FeCu2Pt2Pd4 (Imm2)

This crystal was modelled from FePt4Pd4 (I4/mmm; itself a constructed crystal) by replacing 50% of the Pt by Cu in an ordered pattern.

How was it computed?
The geometry is from r2SCAN (VASP, 500 eV cutoff) under symmetry constraints. Values from PBEsol (VASP) and the machine-learned potential SevenNet-0 follow a separate relaxation.

Computing times, on virtual CPUs of a shared Intel Xeon server
Method | k-points | One run
r2SCAN (VASP) | 10×10×10 | not given
r2SCAN (GPAW) | 10×10×10 | 42 min on 8 CPUs
PBEsol (VASP) | 10×10×10 | not given
OFR2 (VASP) | 10×10×10 | not given
SevenNet-0 | n/a | under 1 s on 1 CPU
One run is the wall time to compute the 9-atom cell from scratch, at fixed geometry with those k-points, plus any analysis of its bands, orbitals and charges, which differs between methods.

The density of states is a broadened average over interpolated bands, and can be 20% or more from the value at the Fermi level itself. The spins were started parallel, and another order may lie lower.

Where are the atoms?
The crystal is orthorhombic (Imm2). Its primitive cell in fractional coordinates:
a, b, c = 6.052, 6.052, 6.052 Å; α, β, γ = 95.23°, 96.48°, 142.74°
Fe 0.0066 0 0.0066
Pd 0.9979 0.3275 0.3254
Pd 0.9979 0.6725 0.6704
Pd 0.3332 0 0.3332
Pd 0.6875 0 0.6875
Cu 0.3308 0.3338 0.6647
Cu 0.3308 0.6662 0.997
Pt 0.6576 0.6647 0.3223
Pt 0.6576 0.3353 0.9929

What is known of its stability?
At 0 K, SevenNet-0 finds no imaginary vibration in a supercell of 72 atoms. Its r2SCAN energy of mixing from FePt4Pd4 and FeCu4Pd4 in the I4/mmm structure is −27 meV/atom.

What does the calculation predict?
Property | Method and value
Formation energy (eV/atom) | r2SCAN gives −0.158, PBEsol gives −0.109, SevenNet-0 gives −0.081
Spin moment per atom (μB) | r2SCAN gives 0.52, PBEsol gives 0.49
Volume per atom (Å³) | r2SCAN gives 14.13, PBEsol gives 13.75, SevenNet-0 gives 14.30
Bulk modulus (GPa) | SevenNet-0 gives 144
Density of states within 0.4 eV of E_F (states/eV per atom) | r2SCAN gives 0.64, PBEsol gives 0.78

It has no band gap in r2SCAN, and the states at the Fermi level are mainly Pd d and Pt d. The force field EAM disagrees on the bulk modulus, giving 194 GPa.